Relaxed structures: I-43d Bi4Ge3O12(110) on R-3c LaAlO3(11-20)

1 cell of Bi4Ge3O12(110) on 2 of LaAlO3(11-20), with [1-11] along [1-102]; the film is strained by +2.2% and +1.9% in the plane and −0.8% along its normal. The learned potential PET-MAD placed the film on the substrate, for up to three pairs of terminations. DFT then relaxed up to 6 Å on each side of the interface, with the rest of the substrate held and the rest of the film rigid, and the same atoms of each slab alone.

The strained slab of I-43d Bi4Ge3O12(110) alone (20 Bi, 15 Ge and 60 O atoms), relaxed in r2SCAN+rVV10:
95
Lattice="5.3191 7.5582 0 -5.3598 7.5582 0 0 0 32" pbc="T T F"
O -0.7 14.109 6.789
O 0.209 4.487 7.254
Bi 0.28 6.694 7.353
O 2.577 8.685 7.676
Ge 3.509 7.199 7.882
Bi -4.099 6.514 8.161
O 2.116 6.225 8.433
O -0.331 8.625 8.508
Ge -0.506 4.352 8.822
O -1.189 6.023 8.815
O -1.509 3.001 9.239
O 4.784 7.313 9.176
O -3.294 8.188 9.343
Bi 1.846 9.746 9.343
O -2.134 10.723 9.25
Ge -1.721 9.059 9.507
O 1.286 12.694 9.786
O 0.519 4.322 10.252
Bi 2.617 4.774 10.463
Bi 0.011 1.299 10.637
O 2.985 8.588 10.901
O -1.154 8.725 11.154
Ge 0.754 12.911 11.459
O -0.519 11.733 11.674
Bi -0.906 6.248 11.754
O 0.115 14.528 11.783
O 1.217 6.645 11.971
O 2.182 3.434 12.156
Ge 2.09 8.099 12.374
O -3.209 5.216 12.579
O 1.182 9.544 12.752
Bi -0.939 10.01 12.918
O 0.14 1.78 12.967
O -0.534 4.526 13.09
Ge 0.804 3.388 13.248
O -1.137 7.464 13.531
O 3.072 7.753 13.788
Bi 5.217 7.544 14.189
Bi 2.535 11.329 14.162
O 0.391 11.53 14.56
O 1.541 3.679 14.813
Ge -1.871 7.171 15.098
O -3.211 8.307 15.257
O -2.533 5.563 15.384
Bi 1.745 6.231 15.427
O 3.866 5.762 15.596
O -0.533 1.433 15.77
Ge -0.55 11.894 15.999
O -0.544 7.32 16.234
O -1.445 10.427 16.395
Bi -3.605 10.008 16.594
O 2.653 10.627 16.637
O 2.185 7.858 16.81
Ge 3.45 9.078 16.915
O 1.546 5.025 17.213
O 0.383 12.347 17.422
Bi -2.787 4.912 17.838
Bi -0.127 8.695 17.851
O -2.275 8.573 18.268
O 4.2 8.8 18.476
Ge 0.794 5.3 18.774
O -0.472 4.081 18.877
O -0.008 6.848 19.049
Bi -0.94 13.787 19.093
O -4.102 6.654 19.294
O 2.114 11.093 19.455
Ge -3.209 8.12 19.691
O 2.166 5.317 19.882
O 1.238 1.984 20.122
O 0.189 9.25 20.245
Bi -0.876 2.424 20.265
O -0.552 12.016 20.298
Ge 0.765 10.893 20.564
O 4.215 7.521 20.866
O -2.318 7.655 21.165
Bi 0.017 7.365 21.399
Bi 2.625 3.923 21.564
O 0.507 4.346 21.771
O 1.288 11.134 22.237
Ge 3.646 7.201 22.514
Bi -3.467 6.516 22.735
O 2.071 8.059 22.683
O 3.263 5.53 22.767
O -1.473 5.734 22.825
O -0.528 8.906 22.871
Ge -0.5 4.359 23.217
O -1.209 2.702 23.292
O 5.046 7.655 23.5
O -3.204 10.037 23.587
Bi 1.254 9.745 23.858
Ge -1.809 9.077 24.155
O -2.745 7.598 24.39
Bi 0.32 2.03 24.696
O 0.28 4.225 24.758
O -0.666 9.759 25.237

The interface (28 Al, 20 Bi, 15 Ge, 28 La and 144 O atoms), relaxed in r2SCAN+rVV10:
235
Lattice="5.3191 7.5582 0 -5.3598 7.5582 0 0 0 50.4" pbc="T T F"
O -3.703 7.579 6.619
O 1.637 7.579 6.619
O 1.631 3.772 6.663
O 1.61 11.33 6.663
O -0.18 5.679 7.465
O -0.201 13.237 7.465
O -0.112 1.883 7.632
La -2.744 5.682 7.587
La 2.596 5.682 7.587
O -0.133 9.441 7.632
La -2.757 9.454 7.606
La 2.583 9.454 7.606
Al 0.139 3.81 7.733
Al -5.19 7.535 7.71
Al 0.149 7.535 7.71
Al 0.118 11.368 7.733
O -1.428 3.824 8.815
O -1.448 11.382 8.815
O -1.378 7.517 8.894
O 3.961 7.517 8.894
O -4.096 7.45 9.135
O 1.243 7.45 9.135
O 1.189 3.871 9.204
O 1.169 11.429 9.204
O -2.713 9.449 10.206
O 2.627 9.449 10.206
La -0.02 1.877 10.334
Al -2.672 3.773 10.33
Al -2.695 7.564 10.331
Al 2.644 7.564 10.331
La -0.04 9.436 10.334
Al -2.692 11.331 10.33
O -2.629 5.666 10.449
La -0.058 5.689 10.358
O 2.71 5.666 10.449
La -0.078 13.247 10.358
O -1.248 3.672 11.573
O -1.268 11.23 11.573
O -4.027 7.651 11.684
O -1.364 7.658 11.678
O 1.312 7.651 11.684
O 3.975 7.658 11.678
O 1.436 3.693 11.793
O 1.416 11.251 11.793
O -0.015 5.669 12.858
O -0.036 13.227 12.858
Al 0 0 13.008
Al -0.01 3.779 13.008
La -2.685 5.669 13.008
La 2.654 5.669 13.008
Al -0.02 7.558 13.008
La -2.695 9.448 13.008
La 2.644 9.448 13.008
Al -0.03 11.337 13.008
O -0.005 1.89 13.158
O -0.025 9.448 13.158
O -1.42 3.885 14.27
O -3.95 7.452 14.27
O 1.39 7.452 14.27
O -1.441 11.444 14.27
O 1.249 3.885 14.421
O -1.28 7.452 14.421
O 4.06 7.452 14.421
O 1.229 11.444 14.421
O -2.695 9.448 15.532
O 2.644 9.448 15.532
La -0.005 1.89 15.683
Al -2.68 3.779 15.683
Al 2.659 3.779 15.683
La -0.015 5.669 15.683
Al -2.69 7.558 15.683
Al 2.649 7.558 15.683
La -0.025 9.448 15.683
La -0.036 13.227 15.683
O -2.685 5.669 15.833
O 2.654 5.669 15.833
O -1.27 3.673 16.945
O -4.1 7.665 16.945
O 1.239 7.665 16.945
O -1.29 11.231 16.945
O 1.4 3.673 17.095
O -1.431 7.665 17.095
O 3.909 7.665 17.095
O 1.38 11.231 17.095
O -0.015 5.669 18.207
O -0.036 13.227 18.207
Al 0 0 18.358
Al -0.01 3.779 18.358
La -2.685 5.669 18.358
La 2.654 5.669 18.358
Al -0.02 7.558 18.358
La -2.695 9.448 18.358
La 2.644 9.448 18.358
Al -0.03 11.337 18.358
O -0.005 1.89 18.508
O -0.025 9.448 18.508
O -1.412 3.878 19.616
O -3.915 7.486 19.583
O 1.433 7.489 19.575
O 1.277 3.844 19.749
O -1.417 11.462 19.663
O -1.244 7.45 19.803
O 4.089 7.442 19.82
O 1.238 11.411 19.763
O -2.576 9.43 20.947
O 2.697 9.447 20.926
La -0.041 1.939 21.02
Al -2.657 3.804 21.04
Al 2.65 3.796 21.046
Al -2.677 7.524 21.022
La -0.003 9.423 21.002
La -0.029 13.243 21.017
O -2.743 5.67 21.134
La -0.016 5.664 21.081
Al 2.637 7.551 21.056
O 2.606 5.675 21.192
O -4.128 7.69 22.203
O 1.163 7.679 22.183
O -1.249 3.744 22.286
O 1.368 3.565 22.381
O 1.406 11.264 22.414
O -1.367 11.356 22.406
O -1.501 7.476 22.572
O 3.862 7.618 22.602
O 0.139 5.642 23.53
Al 0.033 11.325 23.513
Al -5.221 7.611 23.638
La -2.646 9.382 23.605
O -0.201 9.442 23.634
O -0.048 13.26 23.624
Al 0.047 3.768 23.696
La 2.609 5.72 23.817
Al 0.097 7.54 23.763
La 2.615 9.45 23.78
O -0.139 1.866 23.887
La -2.715 5.775 23.879
O 1.7 7.594 24.711
O 1.57 3.8 24.938
O -1.437 3.909 24.876
O -3.844 7.632 24.862
O 0.942 11.228 25.022
O -0.99 7.294 25.308
O -1.721 9.733 26.446
Ge -1.945 3.765 26.522
Bi 1.307 2.548 26.627
O -1.248 12.717 26.619
O -3.054 5.117 26.712
Ge -1.005 8.117 26.815
O 2.575 9.807 26.752
Bi 0.196 11.083 26.887
O -0.516 3.792 27.51
O 2.159 6.725 27.873
O 0.272 8.766 27.879
Ge 3.14 5.314 28.058
O -1.756 7.19 28.119
O 1.967 3.993 28.273
Bi -3.655 6.403 28.31
O -4.213 8.693 28.534
Bi 2.251 8.616 28.74
Bi -0.04 5.07 29.169
O -2.467 4.962 29.576
O -1.257 12.721 29.552
Ge 0.474 1.587 30.061
O -0.158 3.218 30.305
O 4.453 8.052 30.327
Bi -1.226 10.061 30.35
O 0.922 10.532 30.418
O 1.732 7.298 30.58
Ge 1.85 11.936 30.911
O -3.498 9.045 31.138
O 0.894 13.373 31.311
O -0.149 5.609 31.527
Bi 4.132 6.28 31.477
O -0.823 8.355 31.65
Ge 0.515 7.217 31.808
O -1.425 11.293 32.091
O -2.535 4.023 32.347
Bi -0.391 3.815 32.749
Bi -3.073 7.599 32.722
O 0.143 0.243 33.119
O 1.252 7.508 33.373
Ge -2.16 11 33.657
O 1.86 4.578 33.817
O -2.822 9.392 33.943
Bi 1.456 10.06 33.986
O 3.577 9.591 34.155
O -0.822 5.262 34.329
Ge 4.521 8.165 34.558
O -0.833 11.149 34.794
O 3.627 6.697 34.954
Bi 1.466 6.279 35.154
O -2.955 6.897 35.197
O 1.896 11.687 35.369
Ge -2.158 5.348 35.474
O 1.258 8.854 35.773
O 0.135 1.06 35.981
Bi -3.076 8.741 36.398
Bi -0.416 12.524 36.411
O 2.796 4.844 36.827
O -1.408 5.071 37.035
Ge 0.505 9.129 37.334
O -0.76 7.91 37.437
O -0.296 10.677 37.608
Bi -1.189 2.499 37.653
O 0.969 2.925 37.853
O -3.494 7.364 38.014
Ge 1.862 4.391 38.251
O 1.877 9.146 38.441
O 0.949 5.812 38.682
Bi -1.165 6.253 38.825
O -0.1 13.079 38.805
O 4.519 8.287 38.858
Ge -4.843 7.164 39.124
O -1.393 3.792 39.426
O 2.753 3.925 39.724
Bi -0.271 11.194 39.959
Bi 2.336 7.752 40.124
O 0.218 8.175 40.33
O -4.32 7.405 40.796
Ge -1.962 3.471 41.073
O 1.782 11.888 41.242
Bi 1.604 2.787 41.294
O 2.975 9.359 41.326
O -1.761 9.562 41.385
O -0.817 12.735 41.43
Ge -0.789 8.188 41.777
O -1.498 6.531 41.851
O -0.562 3.925 42.059
O 1.867 6.308 42.146
Bi 0.965 13.574 42.418
Ge 3.262 5.348 42.714
O 2.326 3.869 42.95
Bi 0.031 5.859 43.255
O -0.009 8.054 43.318
O -0.955 13.588 43.797

The interface (28 Al, 20 Bi, 15 Ge, 28 La and 144 O atoms), relaxed in r2SCAN+rVV10:
235
Lattice="5.3191 7.5582 0 -5.3598 7.5582 0 0 0 50.4" pbc="T T F"
O -1.704 3.759 6.648
O -3.671 7.579 6.646
O 1.669 7.579 6.646
O -1.724 11.317 6.648
O -0.015 5.668 7.542
O -0.036 13.226 7.542
La -2.686 5.67 7.587
La 2.654 5.67 7.587
La -2.694 9.451 7.632
La 2.645 9.451 7.632
O -0.003 1.89 7.675
Al -0.229 3.799 7.736
Al -5.141 7.539 7.736
Al 0.199 7.539 7.736
O -0.024 9.448 7.675
Al -0.25 11.357 7.736
O 1.404 3.832 8.801
O -1.435 7.505 8.796
O 3.905 7.505 8.796
O 1.383 11.39 8.801
O -1.219 3.844 9.226
O -4.151 7.489 9.224
O 1.188 7.489 9.224
O -1.239 11.403 9.226
O -2.695 9.447 10.234
O 2.645 9.447 10.234
La -0.006 1.892 10.356
Al -2.665 3.772 10.352
La -0.016 5.67 10.37
Al -2.705 7.566 10.351
Al 2.634 7.566 10.351
La -0.026 9.45 10.356
Al -2.685 11.33 10.352
La -0.036 13.229 10.37
O -2.683 5.67 10.457
O 2.656 5.67 10.457
O 1.286 3.697 11.647
O -1.315 7.64 11.644
O 4.024 7.64 11.644
O 1.266 11.255 11.647
O -1.396 3.671 11.753
O -3.972 7.663 11.754
O 1.367 7.663 11.754
O -1.417 11.23 11.753
O -0.015 5.669 12.879
O -0.036 13.227 12.879
Al 0 0 13.029
Al -0.01 3.779 13.029
La -2.685 5.669 13.029
La 2.654 5.669 13.029
Al -0.02 7.558 13.029
La -2.695 9.448 13.029
La 2.644 9.448 13.029
Al -0.03 11.337 13.029
O -0.005 1.89 13.179
O -0.025 9.448 13.179
O -1.42 3.885 14.291
O -3.95 7.452 14.291
O 1.39 7.452 14.291
O -1.441 11.444 14.291
O 1.249 3.885 14.442
O -1.28 7.452 14.442
O 4.06 7.452 14.442
O 1.229 11.444 14.442
O -2.695 9.448 15.553
O 2.644 9.448 15.553
La -0.005 1.89 15.704
Al -2.68 3.779 15.704
Al 2.659 3.779 15.704
La -0.015 5.669 15.704
Al -2.69 7.558 15.704
Al 2.649 7.558 15.704
La -0.025 9.448 15.704
La -0.036 13.227 15.704
O -2.685 5.669 15.854
O 2.654 5.669 15.854
O -1.27 3.673 16.966
O -4.1 7.665 16.966
O 1.239 7.665 16.966
O -1.29 11.231 16.966
O 1.4 3.673 17.116
O -1.431 7.665 17.116
O 3.909 7.665 17.116
O 1.38 11.231 17.116
O -0.015 5.669 18.228
O -0.036 13.227 18.228
Al 0 0 18.379
Al -0.01 3.779 18.379
La -2.685 5.669 18.379
La 2.654 5.669 18.379
Al -0.02 7.558 18.379
La -2.695 9.448 18.379
La 2.644 9.448 18.379
Al -0.03 11.337 18.379
O -0.005 1.89 18.529
O -0.025 9.448 18.529
O -1.359 3.877 19.684
O 1.326 3.856 19.719
O 3.968 7.421 19.678
O -4.024 7.492 19.74
O -1.357 7.454 19.719
O 1.288 7.486 19.748
O -1.372 11.447 19.74
O 1.283 11.434 19.727
O 2.649 9.44 20.865
O -2.618 9.45 21.015
La 0.034 9.399 21.039
La -0.041 13.253 21.028
La -0.039 1.929 21.05
Al 2.637 3.835 21.071
La -0.004 5.644 21.09
Al -2.66 7.52 21.058
Al 2.667 7.565 21.068
Al 2.642 11.316 21.052
O -2.713 5.648 21.168
O 2.592 5.701 21.184
O 4.106 7.654 22.205
O 1.28 3.661 22.322
O -1.311 7.501 22.343
O 1.317 11.252 22.342
O -1.332 3.687 22.391
O -3.922 7.596 22.547
O -1.472 11.458 22.547
O 1.432 7.689 22.59
Al 0.03 11.332 23.543
O 0.05 5.681 23.603
Al 5.169 7.581 23.635
La -2.662 9.441 23.57
O -0.253 9.479 23.558
Al 0.093 3.763 23.734
La -2.655 5.616 23.712
Al -0.107 7.568 23.746
O 0.059 13.258 23.658
O 0.155 1.83 23.902
La 2.643 5.768 23.895
La 2.597 9.362 24.102
O 3.772 7.539 24.79
O -1.338 3.844 24.898
O 1.635 3.882 24.926
O -1.716 7.508 25.022
O 1.036 11.176 24.996
O 0.776 7.798 25.391
O -1.377 9.742 26.396
Ge -0.618 8.062 26.475
Ge -1.745 3.789 26.569
O -1.111 12.672 26.556
Bi 1.636 2.653 26.717
O -2.917 5.1 26.69
O 2.704 9.857 26.742
Bi 0.356 11.075 26.934
O -0.278 3.781 27.506
O -1.254 6.954 27.765
O 2.283 6.706 27.865
Ge 3.392 5.392 28.033
O 0.421 8.849 28.044
O 2.245 4.02 28.274
Bi -3.195 6.455 28.3
O -3.833 8.783 28.519
Bi 2.418 8.639 28.711
Bi 0.253 5.127 29.157
O -0.966 12.796 29.489
O -2.119 4.99 29.566
Ge 0.797 1.618 30.052
O 0.157 3.241 30.298
O 4.816 8.052 30.301
Bi -0.896 10.06 30.307
O 1.254 10.565 30.384
O 2.072 7.317 30.576
Ge 2.176 11.959 30.902
O -3.166 9.065 31.118
O -4.094 5.835 31.291
O 0.183 5.629 31.506
Bi -0.896 13.859 31.457
O -0.491 8.375 31.629
Ge 0.846 7.237 31.787
O -1.094 11.313 32.07
O -2.204 4.044 32.327
Bi -0.059 3.835 32.729
Bi -2.741 7.62 32.702
O -4.885 7.821 33.099
O 1.584 7.528 33.352
Ge -1.828 11.02 33.637
O 2.191 4.598 33.797
O -2.49 9.412 33.923
Bi 1.787 10.081 33.966
O -1.411 2.053 34.135
O -0.49 5.282 34.309
Ge 4.852 8.185 34.538
O -0.501 11.169 34.773
O 3.958 6.718 34.934
Bi 1.797 6.299 35.133
O -2.623 6.918 35.177
O 2.228 11.708 35.349
Ge -1.826 5.368 35.454
O 1.589 8.874 35.753
O 0.467 1.08 35.961
Bi -2.744 8.761 36.378
Bi -0.084 12.545 36.39
O 3.128 4.864 36.807
O -1.077 5.091 37.015
Ge 0.837 9.149 37.313
O -0.429 7.931 37.417
Bi -0.857 2.519 37.632
O 0.035 10.697 37.588
O 1.3 2.945 37.833
O -3.163 7.384 37.994
Ge 2.194 4.411 38.23
O 2.208 9.166 38.421
O 1.28 5.833 38.661
O -0.468 0.749 38.837
Bi -0.833 6.273 38.804
O 0.232 13.099 38.785
Ge -4.512 7.184 39.103
O -1.061 3.812 39.406
O -2.275 11.504 39.704
Bi 0.06 11.214 39.939
Bi 2.668 7.772 40.104
O 0.55 8.196 40.31
O -3.988 7.425 40.776
Ge -1.631 3.491 41.053
O 2.114 11.908 41.222
Bi 1.935 2.807 41.274
O 3.306 9.379 41.306
O -1.43 9.583 41.364
O -0.485 12.756 41.41
O -1.166 6.551 41.831
Ge -0.457 8.208 41.757
O -0.23 3.946 42.039
O 2.198 6.328 42.126
Bi -4.022 6.036 42.397
Ge 3.594 5.368 42.694
O 2.658 3.889 42.929
Bi 0.362 5.879 43.235
O 0.323 8.074 43.297
O -0.623 13.609 43.776
